Relaxed structures: P6/mmm LaCu2(10-10) on F-43m InP(110)

3 cells of LaCu2(10-10) on 2 of InP(110), with [1-210] along [1-10]; the film is strained by +2.0% and −2.8% in the plane and +1.3% along its normal. The learned potential PET-MAD placed the film on the substrate, for up to three pairs of terminations. DFT then relaxed up to 6 Å on each side of the interface, with the rest of the substrate held and the rest of the film rigid, and the same atoms of each slab alone.

The interface (24 Cu, 22 In, 12 La and 22 P atoms), relaxed in r2SCAN+rVV10:
80
Lattice="4.162 0 0 0 11.772 0 0 0 50.4" pbc="T T F"
P 2.079 4.235 7.119
P 2.079 10.121 7.119
In 4.16 5.468 7.78
In 4.16 11.354 7.78
In 2.084 2.93 9.339
In 2.084 8.816 9.339
P 0.002 1.466 9.439
P 0.002 7.352 9.439
P 2.082 4.383 11.473
In 0.002 5.865 11.533
P 2.082 10.269 11.473
In 0.002 11.752 11.533
P 0 1.472 13.579
In 2.081 2.943 13.579
P 0 7.358 13.579
In 2.081 8.829 13.579
In 0 0 15.66
P 2.081 4.415 15.66
In 0 5.886 15.66
P 2.081 10.3 15.66
P 0 1.472 17.741
In 2.081 2.943 17.741
P 0 7.358 17.741
In 2.081 8.829 17.741
In 0 0 19.822
P 2.081 4.415 19.822
In 0 5.886 19.822
P 2.081 10.3 19.822
P 0 1.472 21.903
In 2.081 2.943 21.903
P 0 7.358 21.903
In 2.081 8.829 21.903
In 4.161 11.69 23.883
P 2.08 4.432 24.033
In 4.161 5.899 23.995
P 2.08 10.262 23.996
P 4.16 1.475 25.827
P 4.161 7.427 26.044
In 2.079 2.924 26.107
In 2.08 8.918 26.179
In 4.16 0.335 28.04
In 4.16 6.545 28.405
P 2.079 10.17 28.473
P 2.079 3.308 28.64
Cu 2.079 1.005 29.588
Cu 2.079 5.36 29.687
Cu 2.079 8.099 29.685
La 4.16 2.927 30.655
La 4.16 10.459 30.715
La 4.161 6.727 31.539
Cu 2.079 0.75 32.045
Cu 2.08 4.69 32.253
Cu 2.079 8.754 32.26
Cu 4.161 0.776 33.36
Cu 4.161 4.565 33.548
Cu 4.161 8.846 33.56
La 2.08 2.721 34.701
La 2.08 10.654 34.726
La 2.081 6.69 34.877
Cu 4.161 0.807 35.984
Cu 4.161 4.731 35.984
Cu 4.161 8.655 35.984
Cu 2.081 0.808 37.265
Cu 2.081 4.732 37.265
Cu 2.081 8.656 37.265
La 0.002 2.769 38.503
La 0.002 6.694 38.503
La 0.002 10.617 38.503
Cu 2.08 0.808 39.736
Cu 2.08 4.731 39.736
Cu 2.08 8.655 39.736
Cu 4.161 0.807 40.971
Cu 4.161 4.731 40.971
Cu 4.161 8.655 40.971
La 2.075 2.762 42.205
La 2.075 6.686 42.205
La 2.075 10.61 42.205
Cu 4.153 0.802 43.358
Cu 4.153 4.726 43.358
Cu 4.153 8.649 43.358

The strained slab of P6/mmm LaCu2(10-10) alone (24 Cu and 12 La atoms), relaxed in r2SCAN+rVV10:
36
Lattice="4.162 0 0 0 11.772 0 0 0 26.88" pbc="T T F"
Cu 2.079 0.796 6.631
Cu 2.079 5.313 6.736
Cu 2.079 8.051 6.736
La 4.16 2.761 7.767
La 4.16 10.602 7.764
La 4.16 6.682 8.245
Cu 2.08 0.794 9.018
Cu 2.08 4.581 9.071
Cu 2.08 8.783 9.071
Cu 4.161 0.794 10.283
Cu 4.161 4.571 10.371
Cu 4.161 8.795 10.37
La 2.08 2.73 11.605
La 2.08 6.683 11.647
La 2.08 10.635 11.606
Cu 0 0.796 12.829
Cu 0 4.72 12.829
Cu 0 8.644 12.829
Cu 2.082 0.798 14.111
Cu 2.082 4.722 14.111
Cu 2.082 8.646 14.111
La 0.002 2.759 15.348
La 0.002 6.683 15.348
La 0.002 10.607 15.348
Cu 2.081 0.797 16.582
Cu 2.081 4.721 16.582
Cu 2.081 8.645 16.582
Cu 4.162 0.797 17.817
Cu 4.162 4.721 17.817
Cu 4.162 8.645 17.817
La 2.075 2.751 19.05
La 2.075 6.675 19.05
La 2.075 10.599 19.05
Cu 4.153 0.791 20.203
Cu 4.153 4.715 20.203
Cu 4.153 8.639 20.203

The interface (24 Cu, 22 In, 12 La and 22 P atoms), relaxed in r2SCAN+rVV10:
80
Lattice="4.162 0 0 0 11.772 0 0 0 50.4" pbc="T T F"
P 2.079 4.235 7.523
P 2.079 10.121 7.523
In 4.16 5.468 8.184
In 4.16 11.354 8.184
In 2.084 2.93 9.744
In 2.084 8.816 9.744
P 0.002 1.466 9.844
P 0.002 7.352 9.844
P 2.082 4.383 11.877
In 0.002 5.865 11.938
P 2.082 10.269 11.877
In 0.002 11.752 11.938
P 0 1.472 13.984
In 2.081 2.943 13.984
P 0 7.358 13.984
In 2.081 8.829 13.984
In 0 0 16.065
P 2.081 4.415 16.065
In 0 5.886 16.065
P 2.081 10.3 16.065
P 0 1.472 18.146
In 2.081 2.943 18.146
P 0 7.358 18.146
In 2.081 8.829 18.146
In 0 0 20.227
P 2.081 4.415 20.227
In 0 5.886 20.227
P 2.081 10.3 20.227
P 0 1.472 22.308
In 2.081 2.943 22.308
P 0 7.358 22.308
In 2.081 8.829 22.308
In 0 0.005 24.364
P 2.081 4.394 24.412
In 0 5.855 24.371
P 2.081 10.307 24.391
P 0 1.521 26.393
In 2.081 8.767 26.414
P 0 7.298 26.46
In 2.081 2.999 26.567
In 0.002 11.708 28.354
P 2.082 4.447 28.737
P 2.083 10.097 28.651
In 0.001 6.125 28.763
Cu 2.082 8.027 29.502
Cu 2.082 2.479 29.689
Cu 2.083 0.162 29.969
Cu 0.001 3.618 30.642
Cu 0.001 7.846 30.741
Cu 0.002 1.062 30.756
La 2.082 5.883 31.697
La 2.082 9.792 32.005
La 2.083 2.12 32.532
Cu 0.001 0.018 33.146
Cu 0.001 4.213 33.129
Cu 0.001 7.84 33.175
Cu 2.082 7.914 34.504
Cu 2.082 4.259 34.552
Cu 2.082 11.76 34.565
La 0.001 2.106 35.783
La 0.001 6.03 35.783
La 0.001 9.954 35.783
Cu 2.079 0.143 37.02
Cu 2.079 4.067 37.02
Cu 2.079 7.991 37.02
Cu 4.161 0.144 38.302
Cu 4.161 4.069 38.302
Cu 4.161 7.993 38.302
La 2.078 2.101 39.495
La 2.078 6.025 39.495
La 2.078 9.949 39.495
Cu 0.001 0.142 40.782
Cu 0.001 4.066 40.782
Cu 0.001 7.99 40.782
Cu 2.082 0.14 42.112
Cu 2.082 4.064 42.112
Cu 2.082 7.988 42.112
La 0.001 2.102 43.011
La 0.001 6.026 43.011
La 0.001 9.95 43.011

The strained slab of P6/mmm LaCu2(10-10) alone (24 Cu and 12 La atoms), relaxed in r2SCAN+rVV10:
36
Lattice="4.162 0 0 0 11.772 0 0 0 26.88" pbc="T T F"
Cu 2.08 9 6.752
Cu 2.078 2.175 6.857
Cu 2.077 11.486 7.002
Cu 4.159 0.777 7.767
Cu 4.159 3.379 7.785
Cu 4.161 8.265 7.765
La 2.079 5.957 8.575
La 2.08 9.863 9.371
La 2.078 2.184 9.528
Cu 4.159 4.441 10.15
Cu 4.16 7.578 10.164
Cu 4.159 0.121 10.338
Cu 2.078 4.39 11.544
Cu 2.079 7.692 11.522
Cu 2.078 0.096 11.682
La 4.159 2.084 12.86
La 4.159 6.008 12.86
La 4.159 9.932 12.86
Cu 2.076 0.121 14.097
Cu 2.076 4.045 14.097
Cu 2.076 7.969 14.097
Cu 4.157 0.122 15.379
Cu 4.157 4.046 15.379
Cu 4.157 7.971 15.379
La 2.074 2.079 16.572
La 2.074 6.003 16.572
La 2.074 9.927 16.572
Cu 4.16 0.12 17.859
Cu 4.16 4.044 17.859
Cu 4.16 7.968 17.859
Cu 2.078 0.118 19.188
Cu 2.078 4.042 19.188
Cu 2.078 7.966 19.188
La 4.16 2.08 20.087
La 4.16 6.004 20.087
La 4.16 9.928 20.087

The interface (24 Cu, 22 In, 12 La and 22 P atoms), relaxed in r2SCAN+rVV10:
80
Lattice="4.162 0 0 0 11.772 0 0 0 50.4" pbc="T T F"
P 2.079 4.235 6.931
P 2.079 10.121 6.931
In 4.16 5.468 7.592
In 4.16 11.354 7.592
In 2.084 2.93 9.152
In 2.084 8.816 9.152
P 0.002 1.466 9.252
P 0.002 7.352 9.252
P 2.082 4.383 11.286
In 0.002 5.865 11.345
P 2.082 10.269 11.286
In 0.002 11.752 11.345
P 0 1.472 13.392
In 2.081 2.943 13.392
P 0 7.358 13.392
In 2.081 8.829 13.392
In 0 0 15.473
P 2.081 4.415 15.473
In 0 5.886 15.473
P 2.081 10.3 15.473
P 0 1.472 17.554
In 2.081 2.943 17.554
P 0 7.358 17.554
In 2.081 8.829 17.554
In 0 0 19.635
P 2.081 4.415 19.635
In 0 5.886 19.635
P 2.081 10.3 19.635
P 0 1.472 21.716
In 2.081 2.943 21.716
P 0 7.358 21.716
In 2.081 8.829 21.716
P 2.08 4.51 23.712
P 2.079 10.264 23.792
In 4.16 11.722 23.777
In 4.161 5.978 23.888
In 2.079 2.85 25.591
P 4.159 1.429 25.818
In 2.079 8.909 25.929
P 4.16 7.373 26.099
P 2.073 4.222 27.672
P 2.078 10.45 27.979
In 4.154 5.606 28.118
In 4.159 0.433 28.192
La 2.072 7.794 29.479
La 2.073 3.699 30.396
La 2.078 11.257 30.664
Cu 4.154 6.07 30.97
Cu 4.157 1.557 31.207
Cu 4.155 8.913 31.34
Cu 2.073 5.921 32.337
Cu 2.074 8.97 32.533
Cu 2.075 1.598 32.609
La 4.155 3.545 33.702
La 4.155 7.339 33.85
La 4.157 11.306 33.882
Cu 2.075 5.403 34.898
Cu 2.075 1.557 35.009
Cu 2.075 9.342 34.988
Cu 4.156 1.486 36.282
Cu 4.156 5.41 36.282
Cu 4.156 9.334 36.282
La 2.077 3.447 37.52
La 2.077 7.371 37.52
La 2.077 11.295 37.52
Cu 4.156 1.484 38.757
Cu 4.156 5.409 38.757
Cu 4.156 9.332 38.757
Cu 2.075 1.484 40.014
Cu 2.075 5.408 40.014
Cu 2.075 9.332 40.014
La 4.162 3.447 41.263
La 4.162 7.371 41.263
La 4.162 11.295 41.263
Cu 2.079 1.484 42.456
Cu 2.079 5.408 42.456
Cu 2.079 9.332 42.456
Cu 4.159 1.488 43.557
Cu 4.159 5.412 43.557
Cu 4.159 9.336 43.557

The strained slab of P6/mmm LaCu2(10-10) alone (24 Cu and 12 La atoms), relaxed in r2SCAN+rVV10:
36
Lattice="4.162 0 0 0 11.772 0 0 0 26.88" pbc="T T F"
La 2.075 3.48 6.736
La 2.075 7.404 6.736
La 2.075 11.328 6.736
Cu 4.156 1.518 7.678
Cu 4.156 5.442 7.678
Cu 4.156 9.367 7.678
Cu 2.075 1.52 9.03
Cu 2.075 5.444 9.03
Cu 2.075 9.368 9.03
La 4.155 3.483 10.294
La 4.155 7.407 10.294
La 4.155 11.331 10.294
Cu 2.075 1.522 11.511
Cu 2.075 5.446 11.511
Cu 2.075 9.37 11.511
Cu 4.155 1.523 12.796
Cu 4.155 5.447 12.796
Cu 4.155 9.371 12.796
La 2.076 3.484 14.033
La 2.076 7.408 14.033
La 2.076 11.332 14.033
Cu 4.155 1.521 15.27
Cu 4.155 5.445 15.27
Cu 4.155 9.369 15.27
Cu 2.075 1.521 16.527
Cu 2.075 5.445 16.527
Cu 2.075 9.369 16.527
La 4.161 3.484 17.776
La 4.161 7.408 17.776
La 4.161 11.332 17.776
Cu 2.078 1.521 18.969
Cu 2.078 5.445 18.969
Cu 2.078 9.369 18.969
Cu 4.159 1.524 20.07
Cu 4.159 5.449 20.07
Cu 4.159 9.373 20.07
